Relaxed structures: amorphous B60N40 at 2.518 g/cm³

A learned potential made each cell by melting and quenching, and DFT then relaxed it at 0 K.

A cell of the glass, at a fixed density (B60N40), relaxed in r2SCAN+rVV10:
100
Lattice="9.2724 0 0 0 9.2724 0 0 0 9.2724" pbc="T T T"
B 4.52 1.108 0.007
B 5.177 2.654 0.056
N 0.492 6.525 0.139
B 1.518 7.652 0.105
B 1.726 1.211 0.194
B 3.261 7.166 0.154
N 5.27 9.173 0.198
N 8.613 2.669 0.338
N 1.644 3.798 0.363
B 0.788 2.592 0.732
B 7.103 5.566 0.692
B 2.983 3.566 0.853
B 6.16 3.567 1.024
N 5.667 5.147 1.014
B 6.128 8.891 1.338
N 7.571 9.005 1.288
B 1.512 9.105 1.269
B 7.646 2.926 1.368
B 0.213 5.961 1.454
B 2.766 7.823 1.556
B 4.951 2.459 1.806
N 8.089 5.626 1.77
B 1.461 1.493 1.927
N 3.536 2.969 2.017
B 2.598 6.321 2.354
B 3.958 8.706 2.438
B 5.21 5.452 2.486
N 1.251 5.736 2.456
N 5.443 8.407 2.508
B 8.36 8.851 2.503
B 0.37 2.555 2.601
N 8.16 2.646 2.64
B 0.639 0.247 2.854
B 2.778 1.993 2.863
N 3.813 5.647 2.98
N 3.656 0.656 3.213
B 7.645 5.56 3.157
B 4.926 1.513 3.28
N 6.272 5.484 3.491
N 7.733 8.042 3.513
B 6.258 7.923 3.597
B 0.872 5.125 3.767
N 0.545 3.512 3.872
B 8.333 3.013 3.968
B 8.848 7.358 4.103
N 1.34 9.249 4.111
B 3.599 5.216 4.336
N 8.729 5.823 4.264
B 2.615 0.645 4.511
N 2.607 2.234 4.488
N 5.254 1.873 4.623
B 0.991 7.966 4.69
N 2.084 5.352 4.82
N 5.661 7.472 4.837
B 1.399 2.906 4.934
B 5.859 5.901 4.964
N 7.798 2.412 5.124
B 6.578 1.546 5.154
B 2.181 6.892 5.247
N 4.644 4.989 5.315
B 3.985 1.888 5.516
N 6.779 0.298 5.795
B 8.32 5.981 5.766
N 3.302 0.459 5.892
B 8.94 1.981 5.877
B 5.819 8.433 5.859
B 1.851 4.568 6.046
N 6.981 5.725 6.041
N 3.13 7.08 6.296
B 0.677 3.28 6.406
B 4.758 4.138 6.454
B 0.891 7.535 6.546
N 4.053 2.879 6.633
B 3.671 8.45 6.663
N 8.987 0.929 6.777
N 9.179 6.532 6.836
B 7.726 0.231 6.892
N 5.093 8.391 7.112
B 2.553 0.528 7.286
N 2.182 4.999 7.335
B 6.704 5.493 7.417
B 3.098 6.123 7.403
B 0.904 0.674 7.612
N 0.143 3.699 7.614
N 5.629 4.556 7.687
B 1.665 8.373 7.789
B 3.719 2.64 8.003
N 7.33 8.903 8.12
B 5.862 8.772 8.219
B 1.355 4.287 8.346
B 8.832 6.359 8.298
B 8.196 3.177 8.367
B 6.455 3.338 8.411
N 3.158 1.333 8.546
N 7.499 5.872 8.582
N 3.889 6.225 8.632
B 4.73 5.012 8.936
N 3.978 3.666 9.05
B 0.65 9.14 9.062
B 8.206 9.076 9.27

A cell of the glass, at a fixed density (B60N40), relaxed in r2SCAN+rVV10:
100
Lattice="9.2724 0 0 0 9.2724 0 0 0 9.2724" pbc="T T T"
B 0.157 0.863 0.005
N 5.165 4.248 0.044
B 7.639 1.094 0.111
B 4.701 2.892 0.346
B 8.785 3.566 0.291
B 8.512 7.105 0.273
N 5.045 7.933 0.304
B 8.373 8.773 0.324
B 5.677 1.458 0.426
B 4.748 0.064 0.694
N 3.253 2.813 0.732
N 3.061 5.371 0.746
N 8.026 4.637 0.799
B 2.646 1.578 1.034
B 8.831 2.117 1.008
N 3.329 0.33 1.067
B 4.607 5.238 1.082
B 2.581 4.006 1.201
B 0.866 7.089 1.162
B 0.716 8.803 1.202
B 4.988 6.916 1.264
B 1.002 1.227 1.559
B 1.97 5.882 1.76
B 8.7 7.869 1.791
B 7.308 1.937 1.923
B 2.279 0.151 2.066
N 1.527 4.4 2.084
B 7.279 4.554 2.056
B 5.891 0.891 2.185
N 6.719 3.28 2.38
N 4.474 4.408 2.526
N 4.82 7.612 2.639
B 5.947 8.523 2.63
B 9.039 1.779 2.708
B 5.336 3.231 2.722
B 7.51 7.003 2.667
N 7.002 5.716 2.893
N 5.029 1.756 3.139
B 3.514 7.7 3.11
N 2.794 6.358 3.167
B 7.8 0.832 3.334
B 0.743 4.111 3.27
B 7.684 8.424 3.268
B 4.056 5.42 3.399
N 2.807 8.998 3.511
N 9.214 2.954 3.614
B 3.867 1.005 4.008
N 0.696 5.214 4.245
B 6.336 5.854 4.237
B 1.65 6.278 4.163
N 3.015 2.141 4.525
N 4.923 5.75 4.52
B 5.703 1.696 4.57
N 7.344 1.589 4.681
B 8.276 2.89 4.712
B 1.912 8.743 4.723
B 7.699 7.612 4.879
N 4.88 0.482 5.022
B 3.83 3.191 5.047
N 1.516 7.397 5.078
N 5.241 2.94 5.258
N 7.18 6.347 5.311
B 1.986 1.866 5.452
B 9.164 5.053 5.454
N 1.534 0.501 5.639
N 8.295 3.903 5.734
N 3.298 4.405 5.663
B 7.309 0.638 5.803
B 4.458 5.256 5.758
N 7.865 8.598 5.951
B 4.87 0.254 6.423
N 1.607 2.846 6.437
B 5.834 3.549 6.358
B 1.006 7.065 6.397
N 0.352 5.829 6.646
B 2.388 4.03 6.662
N 5.488 4.951 6.711
B 6.598 6.077 6.761
B 1.131 0.188 6.989
N 6.314 0.597 6.98
B 6.833 8.443 7.002
B 7.895 3.885 7.22
N 6.084 7.35 7.331
N 3.996 8.884 7.334
B 0.739 2.504 7.508
N 6.619 3.037 7.51
B 2.959 7.931 7.508
N 1.348 8.053 7.514
B 0.748 4.884 7.674
N 7.343 5.24 7.843
N 0.676 1.157 7.91
N 2.138 4.723 7.909
N 3.593 6.73 7.898
B 6.62 1.591 8.135
N 9.207 3.658 8.07
B 4.835 7.654 8.117
B 6.02 4.379 8.18
B 2.99 5.649 8.587
B 0.606 7.88 8.909
B 7.848 5.715 9.116

A cell of the glass, at a fixed density (B60N40), relaxed in r2SCAN+rVV10:
100
Lattice="9.2724 0 0 0 9.2724 0 0 0 9.2724" pbc="T T T"
B 1.633 1.582 0.178
N 4.987 3.4 0.3
B 1.073 8.427 0.419
N 3.066 1.802 0.591
N 0.397 2.693 0.552
B 8.904 1.459 0.937
B 0.787 4.062 0.929
N 0.417 7.287 0.922
B 5.5 7.512 0.85
N 0.914 0.482 1.008
N 2.793 6.54 1.019
B 6.844 8.408 1.163
B 1.395 6.352 1.419
B 3.847 5.728 1.539
N 5.2 6.301 1.527
B 8.316 7.338 1.459
B 3.667 1.274 1.814
B 4.84 3.58 1.927
B 6.322 5.571 2.012
N 7.755 6.008 2.026
N 3.622 4.454 2.096
B 8.571 4.734 2.238
B 6.796 0.423 2.309
B 0.982 4.999 2.309
N 6.131 4.219 2.379
N 3.709 9.189 2.426
B 0.616 0.538 2.495
N 4.519 2.192 2.624
B 7.372 3.554 2.559
B 2.375 4.084 2.665
B 7.855 8.442 2.686
B 8.354 0.852 2.817
B 7.282 1.969 2.952
B 5.005 8.994 3.146
B 5.707 1.355 3.202
B 8.128 6.943 3.251
B 2.673 8.687 3.32
N 1.535 0.266 3.513
N 2.38 3.034 3.673
B 3.583 2.314 3.869
B 0.267 4.928 3.901
N 5.17 7.827 3.948
N 2.773 7.555 4.223
N 8.924 6.187 4.289
B 4.07 6.951 4.3
B 1.305 2.876 4.626
B 6.357 7.505 4.717
B 5.459 1.471 4.843
N 0.258 3.788 4.796
B 1.317 0.465 4.935
N 4.247 5.655 4.906
N 6.639 6.064 4.941
N 4.05 1.643 5.051
B 5.571 5.176 5.178
B 7.978 5.799 5.285
B 1.925 7.393 5.407
N 1.38 1.746 5.535
B 6.85 3.058 5.843
N 1.161 8.567 5.754
N 5.694 3.924 5.858
B 3.299 5.149 5.862
N 6.777 8.26 5.915
N 6.359 1.582 6.03
B 8.543 3.604 5.989
B 7.208 0.346 6.113
B 2.013 5.982 6.439
B 3.812 1.384 6.481
N 8.424 5.092 6.54
B 0.045 8.546 6.612
N 8.461 0.451 6.707
B 1.074 1.983 6.916
B 4.561 3.827 6.913
B 0.288 6.06 6.93
B 7.355 7.391 6.985
N 3.698 0.045 7.095
N 8.839 7.322 7.157
N 9.142 2.781 7.263
N 4.203 2.402 7.443
B 3.316 4.928 7.517
B 5.79 1.883 7.597
B 8.531 1.454 7.732
B 7.435 5.159 7.726
N 6.613 6.379 7.717
B 2.462 0.046 7.831
B 1.719 5.059 7.882
N 1.605 1.23 7.971
B 4.761 8.901 8.02
N 5.809 0.538 8.323
B 5.343 6.224 8.336
B 6.193 3.394 8.532
B 4.784 4.64 8.454
B 8.995 3.559 8.582
N 7.534 4.1 8.672
N 4.615 7.604 8.823
N 2.174 8.29 8.76
N 0.791 4.649 8.85
N 8.043 1.162 9.047
B 3.983 2.519 8.997
B 6.917 0.304 9.244
B 3.166 7.409 9.244

A cell of the glass, at a fixed density (B60N40), relaxed in r2SCAN+rVV10:
100
Lattice="9.2724 0 0 0 9.2724 0 0 0 9.2724" pbc="T T T"
B 1.441 2.637 0.081
N 5.041 7.94 0.083
N 5.559 5.299 0.19
B 0.175 1.649 0.645
B 8.611 8.452 0.6
N 3.894 0.539 0.704
N 1.113 5.991 0.702
B 7.884 0.903 0.86
B 2.436 5.496 0.886
N 7.581 7.327 0.949
B 6.04 2.547 1.02
B 0.006 5.075 1.06
B 4.377 8.634 1.332
B 2.451 2.995 1.368
B 3.396 1.635 1.574
N 6.844 1.554 1.647
B 0.701 2.908 1.612
B 5.935 4.966 1.569
B 9.222 0.22 1.885
N 5.675 3.62 1.93
N 2.836 4.456 1.859
B 7.064 7.124 2.327
B 9.232 4.242 2.482
N 6.327 5.898 2.549
B 1.634 3.796 2.674
N 4.324 8.377 2.714
N 3.773 1.478 2.934
B 7.082 1.493 3.07
B 0.987 8.961 3.061
B 5.43 3.273 3.302
B 3.258 4.814 3.354
N 3.007 6.306 3.425
B 4.15 7.143 3.401
N 7.201 8.108 3.359
B 8.103 0.177 3.462
B 4.325 0.318 3.547
B 1.529 6.456 3.619
N 0.775 7.635 3.729
B 2.659 1.588 3.93
N 6.213 2.282 3.923
B 5.93 5.492 3.948
N 1.732 0.534 4.003
B 8.527 3.994 3.981
N 4.702 4.385 4.023
B 0.788 4.979 3.96
N 2.066 4.025 4.093
N 5.272 6.858 4.419
B 6.393 7.85 4.504
N 7.275 4.842 4.732
N 4.834 0.515 4.93
B 9.202 7.816 4.864
B 2.328 2.784 5.003
B 8.62 5.58 5.004
N 8.745 9.27 4.987
B 5.885 1.481 5.076
B 8.955 2.833 5.145
B 0.957 0.553 5.313
B 4.119 4.337 5.431
B 4.348 6.856 5.584
N 0.942 2.195 5.651
N 8.644 6.779 5.774
N 6.631 8.219 5.876
N 3.336 3.298 6.037
B 7.145 4.131 6.045
B 7.617 0.079 6.056
N 7.869 2.832 6.147
N 4.143 5.584 6.1
N 3.703 7.966 6.187
B 4.472 9.194 6.198
B 6.831 1.678 6.486
B 7.518 7.346 6.597
N 1.386 8.908 6.582
B 2.387 7.875 6.863
B 0.88 2.27 7.134
N 6.837 4.634 7.316
B 2.934 3.529 7.368
N 4.681 0.635 7.492
B 4.41 5.629 7.488
B 8.271 2.562 7.624
B 7.822 0.642 7.671
B 5.599 1.782 7.697
B 0.476 9.112 7.71
B 6.097 5.741 7.948
N 2.17 6.833 7.889
N 1.762 2.987 7.955
N 7.051 6.98 8.008
B 9.262 1.386 8.208
N 3.74 4.434 8.189
B 7.846 4.068 8.263
B 3.145 5.972 8.647
B 4.386 0.043 8.748
B 1.108 6.965 8.843
N 0.264 8.093 8.766
N 5.518 2.701 8.922
B 4.903 4.011 8.904
N 7.322 0.077 8.969
B 4.673 6.511 9.014
B 7.825 6.358 9.121
B 6.613 8.065 9.11
N 8.314 5.034 9.212

A cell of the glass, at a fixed density (B60N40), relaxed in r2SCAN+rVV10:
100
Lattice="9.2724 0 0 0 9.2724 0 0 0 9.2724" pbc="T T T"
N 7.898 1.357 0.132
N 1.959 0.751 0.216
N 4.48 3.016 0.237
B 7.1 5.28 0.256
B 5.767 3.71 0.547
B 3.196 4.003 0.503
B 0.875 9.051 0.472
N 7.596 8.033 0.64
B 8.037 0.132 0.949
N 5.314 0.487 0.915
B 7.653 2.726 0.879
B 0.348 5.572 0.862
N 5.786 5.13 1.107
B 1.788 1.743 1.204
N 3.381 5.371 1.349
N 8.163 5.659 1.284
B 4.646 6.048 1.308
B 5.04 1.878 1.448
N 2.236 3.16 1.413
B 0.915 4.006 1.435
B 8.115 7.082 1.609
N 4.682 7.46 1.62
N 6.314 2.761 1.71
N 8.796 3.315 1.776
B 5.638 8.601 1.814
B 0.14 0.167 2.028
B 2.32 6.058 2.06
N 0.927 1.394 2.308
N 1.07 5.332 2.273
B 6.365 4.144 2.429
B 7.98 4.529 2.382
B 3.64 7.99 2.49
N 4.11 1.948 2.647
B 3.004 2.811 2.694
N 2.345 7.407 2.655
B 0.115 2.485 2.841
B 8.073 0.128 2.954
B 8.569 7.788 2.997
B 6.729 8.458 3.184
N 4.022 8.904 3.586
B 4.063 1.013 3.78
B 0.49 5.567 3.776
N 2.49 3.273 3.938
N 5.849 4.402 3.902
N 8.441 4.716 3.877
B 1.524 7.881 3.904
N 0.137 7.101 4.072
B 8.832 3.263 4.23
B 4.545 5.263 4.206
B 2.857 4.678 4.298
B 6.386 6.969 4.262
B 7.333 0.631 4.365
N 4.915 6.607 4.386
B 7.083 5.299 4.502
N 1.699 5.363 4.749
N 1.251 9.227 4.692
B 5.988 3.193 4.817
B 4.112 7.827 4.759
B 9.181 0.52 4.997
B 6.34 8.601 4.979
B 2.615 2.534 5.148
N 3.837 1.601 5.231
B 7.362 2.281 5.18
N 2.692 7.558 5.246
B 8.994 2.238 5.502
B 1.809 6.483 5.619
B 8.916 7.303 5.554
B 4.696 2.75 5.729
N 4.945 8.656 5.842
B 2.088 8.811 5.76
B 7.886 8.938 5.762
B 7.185 7.423 5.859
N 6.988 4.986 6.008
N 2.023 3.04 6.353
B 7.138 3.626 6.351
B 4.059 0.581 6.53
B 8.192 1.164 6.458
N 0.668 6.901 6.477
B 0.641 3.176 6.555
B 5.824 8.045 6.814
N 2.656 0.124 6.945
B 6.965 6.083 6.934
N 4.347 3.41 6.986
B 2.92 3.62 7.31
N 0.056 3.776 7.747
N 4.752 1.16 7.771
B 7.904 3.63 7.828
B 0.704 7.106 7.952
B 8.09 1.311 8.078
B 4.552 2.513 8.112
B 1.941 0.114 8.15
N 5.846 8.329 8.185
N 7.012 6.189 8.339
N 0.793 8.467 8.436
N 2.461 4.193 8.492
B 1.013 4.562 8.666
B 5.247 0.242 8.777
N 0.798 6.042 8.847
B 6.841 7.542 8.818
N 7.193 3.784 9.092
